Relaxed surfaces of As4GaGe4Al3O24 (Cmm2)

Miller indices refer to the conventional cell with roughly a = 6.2 Å, b = 6.2 Å, c = 17.1 Å. A slab's termination, or an adsorbate's site, needn't be the most stable one. Unless it was free, the lattice is the bulk crystal's, which may come from another functional.

A (110) slab (9 Al, 12 As, 3 Ga, 12 Ge and 72 O atoms), relaxed in r2SCAN+rVV10 with the first 48 atoms held:
108
Lattice="4.3742 0 0 0 17.0688 0 0 0 26.6369" pbc="T T F"
O 3.535 1.421 10.872
O 3.502 4.28 10.905
O 3.535 7.138 10.872
O 3.535 9.903 10.872
O 3.488 12.747 10.919
O 3.522 15.74 10.885
O 1.313 0.029 11.344
O 1.315 8.524 11.346
O 1.349 2.894 11.379
O 1.349 5.661 11.38
O 1.346 11.388 11.377
O 1.368 14.193 11.399
Al 2.189 1.439 12.219
As 2.189 4.273 12.219
Ge 2.189 7.119 12.219
Al 2.189 9.936 12.219
As 2.189 12.773 12.219
Ge 2.189 15.682 12.219
O 3.01 14.193 13.039
O 3.065 0.029 13.094
O 3.03 2.894 13.059
O 3.029 5.661 13.059
O 3.063 8.524 13.092
O 3.032 11.388 13.061
O 0.876 4.28 13.533
O 0.89 12.747 13.52
O 0.843 1.421 13.566
O 0.843 7.138 13.566
O 0.844 9.903 13.566
O 0.856 15.74 13.554
As 0.004 0.036 14.406
Ge 0.004 2.876 14.406
Al 0.004 5.688 14.406
As 0.004 8.516 14.406
Ge 0.004 11.356 14.406
Ga 0.004 14.223 14.406
O 3.539 1.421 15.246
O 3.539 7.138 15.246
O 3.539 9.903 15.247
O 3.506 4.28 15.279
O 3.492 12.747 15.293
O 3.526 15.74 15.259
O 1.317 0.029 15.718
O 1.319 8.524 15.72
O 1.353 2.894 15.754
O 1.353 5.661 15.754
O 1.35 11.388 15.751
O 1.372 14.193 15.773
O 1.69 17.058 6.845
O 1.585 2.936 6.912
O 1.477 5.621 6.917
O 1.685 8.502 6.864
O 1.59 11.448 6.881
O 1.412 14.15 6.916
Al 2.155 1.424 7.848
Ge 2.091 7.11 7.835
Al 2.154 9.94 7.845
As 2.046 12.784 7.848
Ge 2.065 15.653 7.802
As 2.067 4.266 7.881
O 3.123 14.187 8.508
O 3.159 2.896 8.629
O 3.14 5.655 8.581
O 3.159 11.402 8.613
O 3.211 0.02 8.667
O 3.208 8.524 8.676
O 0.907 1.426 9.213
O 0.917 4.287 9.217
O 0.897 7.118 9.23
O 0.905 9.916 9.211
O 0.934 12.759 9.204
O 0.915 15.713 9.219
As 0.012 0.037 10.02
Ge 4.368 2.862 10.042
Al 4.362 5.694 10.041
As 0.012 8.52 10.026
Ge 4.366 11.346 10.033
Ga 4.338 14.23 10.036
Al 2.18 1.444 16.582
As 2.202 4.276 16.598
Ge 2.183 7.107 16.583
Al 2.181 9.945 16.581
As 2.204 12.781 16.609
Ge 2.181 15.664 16.595
O 3.107 0.035 17.416
O 3.087 2.874 17.392
O 3.096 5.671 17.407
O 3.109 8.534 17.405
O 3.091 11.369 17.403
O 3.08 14.203 17.406
O 1.024 4.279 17.95
O 0.958 1.418 18.039
O 0.975 7.145 17.998
O 0.962 9.897 18.038
O 1.034 12.749 17.963
O 0.981 15.741 18.015
As 4.265 0.041 18.743
As 4.257 8.515 18.741
Ge 4.281 2.875 18.786
Al 4.336 5.689 18.777
Ge 4.301 11.35 18.779
Ga 4.319 14.225 18.883
O 3.671 1.395 19.705
O 3.768 7.192 19.712
O 3.677 9.869 19.705
O 3.869 4.26 19.761
O 3.878 12.692 19.831
O 3.769 15.825 19.777

A (100) slab (12 Al, 16 As, 4 Ga, 16 Ge and 96 O atoms), relaxed in r2SCAN+rVV10:
144
Lattice="6.1832 0 0 0 17.0688 0 0 0 25.6992" pbc="T T F"
O 0 14.159 6.843
O 0 0.017 6.916
O 0 2.908 6.949
O 0 5.633 6.897
O 0 8.508 6.94
O 0 11.397 6.913
As 0 12.765 7.934
Ge 0 15.666 7.901
Al 0 1.421 8.006
As 0 4.26 7.992
Ge 0 7.115 7.965
Al 0 9.927 7.999
O 1.914 12.737 8.015
O 4.269 12.737 8.015
O 1.943 1.41 8.098
O 4.24 1.41 8.098
O 1.929 4.274 8.068
O 4.254 4.274 8.068
O 1.957 7.15 8.111
O 4.227 7.15 8.111
O 1.943 9.892 8.099
O 4.24 9.892 8.099
O 1.942 15.755 8.067
O 4.241 15.755 8.067
Ga 3.092 14.22 8.301
As 3.092 0.03 8.396
Ge 3.092 2.881 8.373
Al 3.092 5.686 8.364
As 3.092 8.511 8.405
Ge 3.092 11.361 8.363
O 0 14.197 9.206
O 0 2.886 9.346
O 0 5.665 9.292
O 0 11.394 9.324
O 0 0.03 9.419
O 0 8.533 9.428
O 3.092 0.035 10.125
O 3.092 8.541 10.136
O 3.092 2.876 10.171
O 3.092 5.67 10.172
O 3.092 11.38 10.158
O 3.092 14.202 10.183
Ga 0 14.23 11.125
As 0 0.039 11.196
Ge 0 2.874 11.189
Al 0 5.694 11.168
As 0 8.529 11.205
Ge 0 11.365 11.175
O 1.198 1.425 11.305
O 4.985 1.425 11.305
O 1.246 4.287 11.276
O 4.937 4.287 11.276
O 1.2 7.135 11.287
O 4.984 7.135 11.287
O 1.198 9.922 11.303
O 4.986 9.922 11.303
O 1.261 12.762 11.264
O 4.922 12.762 11.264
O 1.217 15.727 11.281
O 4.967 15.727 11.281
Al 3.092 1.443 11.415
As 3.092 4.279 11.386
Ge 3.092 7.109 11.419
Al 3.092 9.958 11.414
As 3.092 12.791 11.383
Ge 3.092 15.66 11.42
O 3.092 2.912 12.545
O 3.092 11.421 12.546
O 3.092 14.182 12.536
O 3.092 0.017 12.59
O 3.092 5.653 12.558
O 3.092 8.527 12.588
O 0 0.017 13.11
O 0 5.653 13.141
O 0 8.527 13.111
O 0 2.912 13.154
O 0 11.421 13.153
O 0 14.182 13.163
Al 0 1.443 14.284
As 0 4.279 14.313
Ge 0 7.109 14.281
Al 0 9.958 14.285
As 0 12.791 14.316
Ge 0 15.66 14.279
O 1.894 1.425 14.394
O 4.29 1.425 14.394
O 1.846 4.287 14.423
O 4.338 4.287 14.423
O 1.892 7.135 14.412
O 4.291 7.135 14.412
O 1.894 9.922 14.397
O 4.289 9.922 14.397
O 1.83 12.762 14.435
O 4.353 12.762 14.435
O 1.875 15.727 14.419
O 4.308 15.727 14.419
As 3.092 0.039 14.503
Ge 3.092 2.874 14.51
Al 3.092 5.694 14.531
As 3.092 8.529 14.494
Ge 3.092 11.365 14.524
Ga 3.092 14.23 14.574
O 0 2.876 15.528
O 0 5.67 15.527
O 0 11.38 15.541
O 0 14.202 15.517
O 0 0.035 15.574
O 0 8.541 15.563
O 3.092 0.03 16.28
O 3.092 8.533 16.271
O 3.092 2.886 16.353
O 3.092 5.665 16.408
O 3.092 11.394 16.375
O 3.092 14.197 16.493
As 0 0.03 17.303
Ge 0 2.881 17.326
Al 0 5.686 17.336
As 0 8.511 17.294
Ge 0 11.361 17.336
Ga 0 14.22 17.398
O 1.148 1.41 17.601
O 5.035 1.41 17.601
O 1.163 4.274 17.631
O 5.021 4.274 17.631
O 1.135 7.15 17.588
O 5.048 7.15 17.588
O 1.148 9.892 17.601
O 5.035 9.892 17.601
O 1.15 15.755 17.633
O 5.033 15.755 17.633
Al 3.092 1.421 17.693
As 3.092 4.26 17.707
Ge 3.092 7.115 17.734
Al 3.092 9.927 17.701
O 1.178 12.737 17.684
O 5.006 12.737 17.684
As 3.092 12.765 17.766
Ge 3.092 15.666 17.798
O 3.092 2.908 18.75
O 3.092 0.017 18.784
O 3.092 5.633 18.802
O 3.092 8.508 18.759
O 3.092 11.397 18.786
O 3.092 14.159 18.856

A (010) slab (12 Al, 16 As, 4 Ga, 16 Ge and 96 O atoms), relaxed in r2SCAN+rVV10:
144
Lattice="6.1888 0 0 0 17.0688 0 0 0 25.7211" pbc="T T F"
O 0 1.401 6.908
O 0 9.884 6.91
O 0 12.706 6.867
O 0 15.792 6.878
O 0 4.27 6.953
O 0 7.161 6.959
Ga 0 14.219 7.881
As 0 0.025 8
Ge 0 2.878 7.978
Al 0 5.682 8.019
As 0 8.512 8.002
Ge 0 11.366 7.984
O 1.932 0.016 8.064
O 4.257 0.016 8.064
O 1.959 2.905 8.119
O 4.23 2.905 8.119
O 1.946 5.653 8.117
O 4.243 5.653 8.117
O 1.932 8.524 8.077
O 4.257 8.524 8.077
O 1.959 11.412 8.1
O 4.23 11.412 8.1
O 1.963 14.183 8.109
O 4.225 14.183 8.109
Al 3.094 1.433 8.365
As 3.094 4.268 8.415
Ge 3.094 7.128 8.382
Al 3.094 9.942 8.363
As 3.094 12.778 8.404
Ge 3.094 15.681 8.373
O 0 1.42 9.301
O 0 9.909 9.304
O 0 15.726 9.331
O 0 4.285 9.44
O 0 7.133 9.356
O 0 12.755 9.423
O 3.094 4.29 10.147
O 3.094 12.764 10.127
O 3.094 1.423 10.176
O 3.094 7.124 10.182
O 3.094 9.914 10.175
O 3.094 15.717 10.164
Al 0 1.438 11.179
As 0 4.276 11.218
Ge 0 7.118 11.2
Al 0 9.94 11.181
As 0 12.776 11.192
Ge 0 15.679 11.171
O 1.248 0.03 11.275
O 4.941 0.03 11.275
O 1.2 2.881 11.297
O 4.989 2.881 11.297
O 1.198 5.669 11.319
O 4.991 5.669 11.319
O 1.247 8.533 11.286
O 4.942 8.533 11.286
O 1.204 11.381 11.287
O 4.985 11.381 11.287
O 1.169 14.2 11.299
O 5.02 14.2 11.299
As 3.094 0.034 11.389
Ge 3.094 2.858 11.425
Al 3.094 5.698 11.426
As 3.094 8.525 11.394
Ge 3.094 11.349 11.419
Ga 3.094 14.232 11.463
O 3.094 1.403 12.565
O 3.094 4.27 12.598
O 3.094 7.161 12.556
O 3.094 9.898 12.565
O 3.094 12.736 12.629
O 3.094 15.764 12.585
O 0 4.27 13.123
O 0 12.736 13.092
O 0 15.764 13.136
O 0 1.403 13.157
O 0 7.161 13.165
O 0 9.898 13.157
As 0 0.034 14.332
Ge 0 2.858 14.296
Al 0 5.698 14.295
As 0 8.525 14.327
Ge 0 11.349 14.303
Ga 0 14.232 14.258
O 1.847 0.03 14.447
O 4.342 0.03 14.447
O 1.894 2.881 14.424
O 4.295 2.881 14.424
O 1.896 5.669 14.402
O 4.293 5.669 14.402
O 1.848 8.533 14.435
O 4.341 8.533 14.435
O 1.891 11.381 14.434
O 4.298 11.381 14.434
O 1.925 14.2 14.422
O 4.263 14.2 14.422
Al 3.094 1.438 14.542
As 3.094 4.276 14.503
Ge 3.094 7.118 14.521
Al 3.094 9.94 14.54
As 3.094 12.776 14.529
Ge 3.094 15.679 14.55
O 0 1.423 15.545
O 0 7.124 15.539
O 0 9.914 15.547
O 0 4.29 15.574
O 0 12.764 15.594
O 0 15.717 15.557
O 3.094 4.285 16.281
O 3.094 12.755 16.298
O 3.094 1.42 16.42
O 3.094 7.133 16.365
O 3.094 9.909 16.418
O 3.094 15.726 16.39
As 0 4.268 17.306
Ge 0 7.128 17.339
As 0 12.778 17.317
Ge 0 15.681 17.348
Al 0 1.433 17.356
Al 0 9.942 17.358
O 1.135 2.905 17.602
O 5.053 2.905 17.602
O 1.148 5.653 17.604
O 5.041 5.653 17.604
O 1.163 8.524 17.644
O 5.026 8.524 17.644
O 1.136 11.412 17.621
O 5.053 11.412 17.621
O 1.131 14.183 17.612
O 5.058 14.183 17.612
O 1.162 0.016 17.657
As 3.094 0.025 17.721
O 5.027 0.016 17.657
Ge 3.094 2.878 17.743
Al 3.094 5.682 17.702
As 3.094 8.512 17.719
Ge 3.094 11.366 17.737
Ga 3.094 14.219 17.84
O 3.094 1.401 18.814
O 3.094 4.27 18.768
O 3.094 7.161 18.762
O 3.094 9.884 18.811
O 3.094 15.792 18.843
O 3.094 12.706 18.854

A (110) slab (15 Al, 20 As, 5 Ga, 20 Ge and 120 O atoms), relaxed in r2SCAN+rVV10 with the first 72 atoms held:
180
Lattice="4.3742 0 0 0 17.0688 0 0 0 35.3853" pbc="T T F"
O 0.876 4.28 13.533
O 0.89 12.747 13.52
O 0.843 1.421 13.566
O 0.843 7.138 13.566
O 0.844 9.903 13.566
O 0.856 15.74 13.554
As 0.004 0.036 14.406
Ge 0.004 2.876 14.406
Al 0.004 5.688 14.406
As 0.004 8.516 14.406
Ge 0.004 11.356 14.406
Ga 0.004 14.223 14.406
O 3.539 1.421 15.246
O 3.539 7.138 15.246
O 3.539 9.903 15.247
O 3.506 4.28 15.279
O 3.492 12.747 15.293
O 3.526 15.74 15.259
O 1.317 0.029 15.718
O 1.319 8.524 15.72
O 1.353 2.894 15.754
O 1.353 5.661 15.754
O 1.35 11.388 15.751
O 1.372 14.193 15.773
Al 2.193 1.439 16.593
As 2.193 4.273 16.593
Ge 2.193 7.119 16.593
Al 2.193 9.936 16.593
As 2.193 12.773 16.593
Ge 2.193 15.682 16.593
O 3.034 2.894 17.433
O 3.033 5.661 17.433
O 3.036 11.388 17.436
O 3.014 14.193 17.413
O 3.069 0.029 17.468
O 3.067 8.524 17.467
O 0.847 1.421 17.94
O 0.88 4.28 17.907
O 0.847 7.138 17.94
O 0.847 9.903 17.94
O 0.894 12.747 17.894
O 0.86 15.74 17.928
As 0.008 0.036 18.78
Ge 0.008 2.876 18.78
Al 0.008 5.688 18.78
As 0.008 8.516 18.78
Ge 0.008 11.356 18.78
Ga 0.008 14.223 18.78
O 3.543 1.421 19.621
O 3.543 7.138 19.62
O 3.543 9.903 19.621
O 3.53 15.74 19.633
O 3.51 4.28 19.654
O 3.496 12.747 19.667
O 1.321 0.029 20.093
O 1.357 2.894 20.128
O 1.357 5.661 20.128
O 1.323 8.524 20.094
O 1.354 11.388 20.125
O 1.376 14.193 20.147
Al 2.197 1.439 20.968
As 2.197 4.273 20.968
Ge 2.197 7.119 20.968
Al 2.197 9.936 20.968
As 2.197 12.773 20.968
Ge 2.197 15.682 20.968
O 3.073 0.029 21.842
O 3.038 2.894 21.807
O 3.037 5.661 21.807
O 3.071 8.524 21.841
O 3.04 11.388 21.81
O 3.018 14.193 21.788
O 1.688 17.059 6.839
O 1.587 2.936 6.912
O 1.477 5.62 6.919
O 1.688 8.5 6.861
O 1.585 11.447 6.873
O 1.405 14.15 6.908
Al 2.159 1.423 7.844
Ge 2.096 7.109 7.833
Al 2.157 9.939 7.838
As 2.044 12.783 7.836
Ge 2.065 15.652 7.79
As 2.071 4.265 7.88
O 3.128 14.187 8.487
O 3.166 2.895 8.623
O 3.149 5.655 8.572
O 3.166 11.401 8.595
O 3.218 0.021 8.654
O 3.216 8.524 8.669
O 0.915 1.426 9.213
O 0.926 4.287 9.221
O 0.906 7.117 9.232
O 0.914 9.917 9.209
O 0.94 12.76 9.199
O 0.921 15.712 9.214
As 0.014 0.035 10.011
Ge 4.37 2.862 10.042
Al 4.365 5.694 10.039
As 0.018 8.521 10.022
Ge 4.364 11.349 10.023
Ga 4.334 14.229 10.021
O 3.542 1.415 10.867
O 3.488 4.283 10.89
O 3.534 7.137 10.861
O 3.541 9.907 10.865
O 3.462 12.751 10.885
O 3.511 15.736 10.863
O 1.307 0.025 11.347
O 1.343 2.893 11.388
O 1.342 5.661 11.393
O 1.315 8.526 11.35
O 1.333 11.391 11.382
O 1.35 14.191 11.402
Al 2.191 1.435 12.217
As 2.187 4.274 12.223
Ge 2.193 7.119 12.218
Al 2.191 9.94 12.215
As 2.178 12.777 12.214
Ge 2.185 15.678 12.212
O 3.012 14.191 13.03
O 3.066 0.025 13.088
O 3.033 2.894 13.054
O 3.033 5.661 13.058
O 3.065 8.526 13.088
O 3.036 11.394 13.051
O 0.855 1.414 22.322
O 0.885 4.278 22.281
O 0.854 7.142 22.316
O 0.854 9.907 22.319
O 0.9 12.749 22.278
O 0.867 15.739 22.315
As 0.004 0.032 23.159
Ge 0.013 2.872 23.154
Al 0.012 5.688 23.151
As 0.007 8.521 23.15
Ge 0.012 11.361 23.163
Ga 0.009 14.223 23.168
O 3.534 1.417 23.985
O 3.51 4.277 24.018
O 3.539 7.141 23.982
O 3.535 9.908 23.982
O 3.49 12.75 24.043
O 3.517 15.738 24.006
O 1.3 0.023 24.502
O 1.354 2.888 24.509
O 1.366 5.66 24.493
O 1.309 8.532 24.481
O 1.347 11.394 24.529
O 1.38 14.191 24.551
Al 2.185 1.442 25.337
As 2.212 4.275 25.343
Ge 2.19 7.108 25.326
Al 2.188 9.946 25.335
As 2.215 12.782 25.377
Ge 2.187 15.663 25.362
O 3.1 2.873 26.137
O 3.107 5.672 26.147
O 3.122 8.535 26.148
O 3.122 0.035 26.169
O 3.109 11.369 26.156
O 3.099 14.204 26.167
O 1.035 4.281 26.696
O 0.986 7.143 26.745
O 1.054 12.748 26.74
O 0.972 1.42 26.803
O 0.977 9.895 26.8
O 0.998 15.742 26.793
As 4.273 0.041 27.504
Ge 4.291 2.875 27.535
Al 4.347 5.689 27.519
As 4.266 8.515 27.489
Ge 4.311 11.349 27.541
Ga 4.327 14.225 27.652
O 3.674 1.398 28.457
O 3.879 4.262 28.506
O 3.776 7.19 28.456
O 3.681 9.865 28.455
O 3.768 15.828 28.537
O 3.88 12.689 28.592

A (100) slab (18 Al, 24 As, 6 Ga, 24 Ge and 144 O atoms), relaxed in r2SCAN+rVV10 with the first 72 atoms held:
216
Lattice="6.1832 0 0 0 17.0688 0 0 0 31.888" pbc="T T F"
O 0 0.029 13.159
O 0 2.894 13.209
O 0 5.661 13.209
O 0 8.524 13.161
O 0 11.388 13.205
O 0 14.193 13.236
As 3.092 0.036 14.397
Al 0 1.439 14.397
O 1.904 1.421 14.397
O 4.279 1.421 14.397
Ge 3.092 2.876 14.397
As 0 4.273 14.397
O 1.857 4.28 14.397
O 4.326 4.28 14.397
Al 3.092 5.688 14.397
Ge 0 7.119 14.397
O 1.904 7.138 14.397
O 4.279 7.138 14.397
As 3.092 8.516 14.397
Al 0 9.936 14.397
O 1.904 9.903 14.397
O 4.279 9.903 14.397
Ge 3.092 11.356 14.397
O 1.838 12.747 14.397
O 4.345 12.747 14.397
As 0 12.773 14.397
Ga 3.092 14.223 14.397
Ge 0 15.682 14.397
O 1.886 15.74 14.397
O 4.297 15.74 14.397
O 0 0.029 15.635
O 0 2.894 15.585
O 0 5.661 15.585
O 0 8.524 15.632
O 0 11.388 15.588
O 0 14.193 15.557
O 3.092 0.029 16.253
O 3.092 2.894 16.303
O 3.092 5.661 16.303
O 3.092 8.524 16.256
O 3.092 11.388 16.3
O 3.092 14.193 16.331
As 0 0.036 17.491
O 1.188 1.421 17.491
Al 3.092 1.439 17.491
O 4.996 1.421 17.491
Ge 0 2.876 17.491
O 1.234 4.28 17.491
As 3.092 4.273 17.491
O 4.949 4.28 17.491
Al 0 5.688 17.491
O 1.187 7.138 17.491
Ge 3.092 7.119 17.491
O 4.996 7.138 17.491
As 0 8.516 17.491
O 1.188 9.903 17.491
Al 3.092 9.936 17.491
O 4.995 9.903 17.491
Ge 0 11.356 17.491
O 1.253 12.747 17.491
O 4.93 12.747 17.491
As 3.092 12.773 17.491
Ga 0 14.223 17.491
O 1.205 15.74 17.491
Ge 3.092 15.682 17.491
O 4.978 15.74 17.491
O 3.092 0.029 18.729
O 3.092 2.894 18.679
O 3.092 5.661 18.679
O 3.092 8.524 18.727
O 3.092 11.388 18.683
O 3.092 14.193 18.652
O 0 5.631 6.931
O 0 14.158 6.888
O 0 0.013 6.954
O 0 2.904 6.983
O 0 8.504 6.973
O 0 11.394 6.951
Ge 0 15.665 7.949
Al 0 1.419 8.041
As 0 4.256 8.027
Ge 0 7.113 8.003
Al 0 9.923 8.034
O 1.915 12.733 8.014
O 4.268 12.733 8.014
As 0 12.761 7.977
O 1.944 1.408 8.096
O 4.24 1.408 8.096
O 1.93 4.272 8.066
O 4.253 4.272 8.066
O 1.958 7.145 8.106
O 4.226 7.145 8.106
O 1.944 9.888 8.095
O 4.24 9.888 8.095
O 1.943 15.752 8.063
O 4.24 15.752 8.063
Al 3.092 5.682 8.34
Ge 3.092 11.357 8.339
Ga 3.092 14.216 8.268
As 3.092 0.028 8.377
Ge 3.092 2.879 8.353
As 3.092 8.506 8.387
O 0 5.66 9.328
O 0 14.193 9.256
O 0 2.887 9.383
O 0 11.392 9.364
O 0 0.025 9.457
O 0 8.525 9.464
O 3.092 0.033 10.108
O 3.092 5.664 10.149
O 3.092 8.534 10.12
O 3.092 11.376 10.136
O 3.092 14.195 10.15
O 3.092 2.877 10.152
Ge 0 2.869 11.249
Al 0 5.691 11.233
Ge 0 11.355 11.238
Ga 0 14.227 11.208
As 0 0.039 11.252
O 1.203 1.424 11.321
O 4.981 1.424 11.321
O 1.251 4.285 11.299
O 4.932 4.285 11.299
O 1.204 7.128 11.308
O 4.979 7.128 11.308
As 0 8.523 11.259
O 1.202 9.914 11.318
O 4.981 9.914 11.318
O 1.267 12.757 11.287
As 3.092 12.784 11.337
O 4.916 12.757 11.287
O 1.222 15.725 11.303
O 4.961 15.725 11.303
Al 3.092 1.442 11.376
As 3.092 4.277 11.352
Ge 3.092 7.105 11.379
Al 3.092 9.949 11.375
Ge 3.092 15.661 11.367
O 3.092 2.901 12.508
O 3.092 5.653 12.519
O 3.092 11.404 12.504
O 3.092 14.183 12.479
O 3.092 0.022 12.552
O 3.092 8.525 12.553
O 0 0.022 19.336
O 0 8.525 19.335
O 0 2.901 19.38
O 0 5.653 19.369
O 0 11.404 19.384
O 0 14.183 19.409
Al 0 1.442 20.512
As 0 4.277 20.536
Ge 0 7.105 20.509
Al 0 9.949 20.513
Ge 0 15.661 20.521
As 3.092 0.039 20.636
O 1.889 1.424 20.567
O 4.294 1.424 20.567
Ge 3.092 2.869 20.639
O 1.841 4.285 20.589
O 4.342 4.285 20.589
O 1.887 7.128 20.58
O 4.296 7.128 20.58
As 3.092 8.523 20.629
O 1.89 9.914 20.57
O 4.294 9.914 20.57
Ge 3.092 11.355 20.65
As 0 12.784 20.551
O 1.825 12.757 20.601
O 4.358 12.757 20.601
O 1.87 15.725 20.585
O 4.313 15.725 20.585
Al 3.092 5.691 20.655
Ga 3.092 14.227 20.68
O 0 2.877 21.736
O 0 5.664 21.739
O 0 14.195 21.738
O 0 0.033 21.78
O 0 8.534 21.768
O 0 11.376 21.752
O 3.092 0.025 22.431
O 3.092 8.525 22.425
O 3.092 2.887 22.505
O 3.092 11.392 22.524
O 3.092 5.66 22.56
O 3.092 14.193 22.632
As 0 0.028 23.511
Ge 0 2.879 23.535
Al 0 5.682 23.548
As 0 8.506 23.501
Ge 0 11.357 23.549
Ga 0 14.216 23.62
O 1.148 1.408 23.792
Al 3.092 1.419 23.847
O 5.035 1.408 23.792
O 1.162 4.272 23.822
O 5.021 4.272 23.822
O 1.134 7.145 23.782
O 5.049 7.145 23.782
O 1.148 9.888 23.793
O 5.035 9.888 23.793
O 1.148 15.752 23.825
O 5.035 15.752 23.825
As 3.092 4.256 23.861
Ge 3.092 7.113 23.885
Al 3.092 9.923 23.854
O 1.177 12.733 23.874
O 5.006 12.733 23.874
As 3.092 12.761 23.911
Ge 3.092 15.665 23.939
O 3.092 0.013 24.934
O 3.092 2.904 24.905
O 3.092 8.504 24.915
O 3.092 11.394 24.937
O 3.092 5.631 24.957
O 3.092 14.158 25

A (010) slab (18 Al, 24 As, 6 Ga, 24 Ge and 144 O atoms), relaxed in r2SCAN+rVV10 with the first 72 atoms held:
216
Lattice="6.1888 0 0 0 17.0688 0 0 0 31.9043" pbc="T T F"
O 0 1.421 13.219
O 0 4.28 13.172
O 0 7.138 13.219
O 0 9.903 13.219
O 0 12.747 13.153
O 0 15.74 13.201
As 0 0.036 14.406
O 1.856 0.029 14.406
O 4.332 0.029 14.406
Al 3.094 1.439 14.406
Ge 0 2.876 14.406
O 1.906 2.894 14.406
O 4.283 2.894 14.406
As 3.094 4.273 14.406
Al 0 5.688 14.406
O 1.906 5.661 14.406
O 4.282 5.661 14.406
Ge 3.094 7.119 14.406
As 0 8.516 14.406
O 1.859 8.524 14.406
O 4.33 8.524 14.406
Al 3.094 9.936 14.406
Ge 0 11.356 14.406
O 1.903 11.388 14.406
O 4.286 11.388 14.406
As 3.094 12.773 14.406
Ga 0 14.223 14.406
O 1.934 14.193 14.406
O 4.255 14.193 14.406
Ge 3.094 15.682 14.406
O 0 1.421 15.594
O 0 4.28 15.641
O 0 7.138 15.594
O 0 9.903 15.594
O 0 15.74 15.612
O 0 12.747 15.659
O 3.094 12.747 16.245
O 3.094 1.421 16.31
O 3.094 4.28 16.264
O 3.094 7.138 16.311
O 3.094 9.903 16.31
O 3.094 15.74 16.293
O 1.238 0.029 17.498
As 3.094 0.036 17.498
O 4.951 0.029 17.498
Al 0 1.439 17.498
O 1.188 2.894 17.498
Ge 3.094 2.876 17.498
O 5.001 2.894 17.498
As 0 4.273 17.498
O 1.188 5.661 17.498
Al 3.094 5.688 17.498
O 5.001 5.661 17.498
Ge 0 7.119 17.498
O 1.236 8.524 17.498
As 3.094 8.516 17.498
O 4.953 8.524 17.498
Al 0 9.936 17.498
O 1.192 11.388 17.498
Ge 3.094 11.356 17.498
O 4.997 11.388 17.498
As 0 12.773 17.498
O 1.16 14.193 17.498
Ga 3.094 14.223 17.498
O 5.028 14.193 17.498
Ge 0 15.682 17.498
O 3.094 1.421 18.686
O 3.094 4.28 18.732
O 3.094 7.138 18.685
O 3.094 9.903 18.686
O 3.094 15.74 18.703
O 3.094 12.747 18.751
O 0 1.401 6.944
O 0 9.886 6.946
O 0 12.709 6.91
O 0 15.786 6.921
O 0 4.269 6.986
O 0 7.159 6.992
Ga 0 14.218 7.937
As 0 0.024 8.038
Ge 0 2.879 8.016
As 0 8.51 8.037
Ge 0 11.366 8.024
O 1.933 0.017 8.061
O 4.256 0.017 8.061
O 1.96 2.904 8.114
O 4.229 2.904 8.114
Al 0 5.681 8.053
O 1.946 5.653 8.114
O 4.242 5.653 8.114
O 1.932 8.523 8.074
O 4.257 8.523 8.074
O 1.96 11.41 8.095
O 4.229 11.41 8.095
O 1.965 14.183 8.103
O 4.224 14.183 8.103
Al 3.094 1.433 8.341
Al 3.094 9.94 8.34
Ge 3.094 15.683 8.347
As 3.094 4.267 8.397
Ge 3.094 7.128 8.362
As 3.094 12.776 8.38
O 0 1.42 9.339
O 0 9.908 9.341
O 0 7.136 9.393
O 0 15.731 9.378
O 0 4.282 9.476
O 0 12.752 9.468
O 3.094 4.289 10.131
O 3.094 12.758 10.106
O 3.094 15.725 10.139
O 3.094 1.424 10.151
O 3.094 7.126 10.162
O 3.094 9.91 10.15
Al 0 1.442 11.244
Al 0 9.94 11.245
Ge 0 15.676 11.243
O 1.253 0.033 11.301
O 4.936 0.033 11.301
O 1.205 2.882 11.318
O 4.984 2.882 11.318
As 0 4.278 11.271
O 1.203 5.668 11.335
O 4.986 5.668 11.335
Ge 0 7.113 11.259
O 1.252 8.532 11.308
O 4.937 8.532 11.308
O 1.208 11.378 11.314
O 4.981 11.378 11.314
As 0 12.777 11.258
O 1.173 14.2 11.321
O 5.016 14.2 11.321
As 3.094 0.039 11.352
Ge 3.094 2.861 11.387
Al 3.094 5.697 11.387
As 3.094 8.524 11.36
Ge 3.094 11.345 11.377
Ga 3.094 14.231 11.398
O 3.094 1.41 12.525
O 3.094 7.149 12.518
O 3.094 9.899 12.525
O 3.094 15.752 12.534
O 3.094 4.278 12.564
O 3.094 12.742 12.58
O 0 4.278 19.341
O 0 12.742 19.325
O 0 1.41 19.38
O 0 7.149 19.386
O 0 9.899 19.379
O 0 15.752 19.371
Ge 0 2.861 20.518
Al 0 5.697 20.517
As 0 8.524 20.544
Ge 0 11.345 20.527
Ga 0 14.231 20.506
As 0 0.039 20.553
O 1.842 0.033 20.603
O 4.347 0.033 20.603
O 1.889 2.882 20.586
O 4.299 2.882 20.586
As 3.094 4.278 20.633
O 1.892 5.668 20.57
O 4.297 5.668 20.57
Ge 3.094 7.113 20.645
O 1.843 8.532 20.596
O 4.346 8.532 20.596
O 1.886 11.378 20.59
O 4.303 11.378 20.59
As 3.094 12.777 20.647
O 1.922 14.2 20.583
O 4.267 14.2 20.583
Al 3.094 1.442 20.66
Al 3.094 9.94 20.659
Ge 3.094 15.676 20.661
O 0 7.126 21.742
O 0 1.424 21.753
O 0 4.289 21.774
O 0 9.91 21.754
O 0 12.758 21.799
O 0 15.725 21.765
O 3.094 4.282 22.429
O 3.094 12.752 22.436
O 3.094 7.136 22.511
O 3.094 15.731 22.526
O 3.094 1.42 22.566
O 3.094 9.908 22.563
As 0 4.267 23.508
Ge 0 7.128 23.543
As 0 12.776 23.524
Al 0 1.433 23.563
Al 0 9.94 23.565
Ge 0 15.683 23.557
O 1.162 0.017 23.843
O 5.027 0.017 23.843
O 1.134 2.904 23.79
O 5.055 2.904 23.79
O 1.148 5.653 23.791
O 5.041 5.653 23.791
O 1.162 8.523 23.83
O 5.027 8.523 23.83
O 1.135 11.41 23.81
O 5.054 11.41 23.81
O 1.129 14.183 23.802
O 5.059 14.183 23.802
As 3.094 0.024 23.867
Ge 3.094 2.879 23.888
Al 3.094 5.681 23.851
As 3.094 8.51 23.867
Ge 3.094 11.366 23.88
Ga 3.094 14.218 23.967
O 3.094 4.269 24.918
O 3.094 7.159 24.912
O 3.094 1.401 24.961
O 3.094 9.886 24.958
O 3.094 12.709 24.994
O 3.094 15.786 24.983
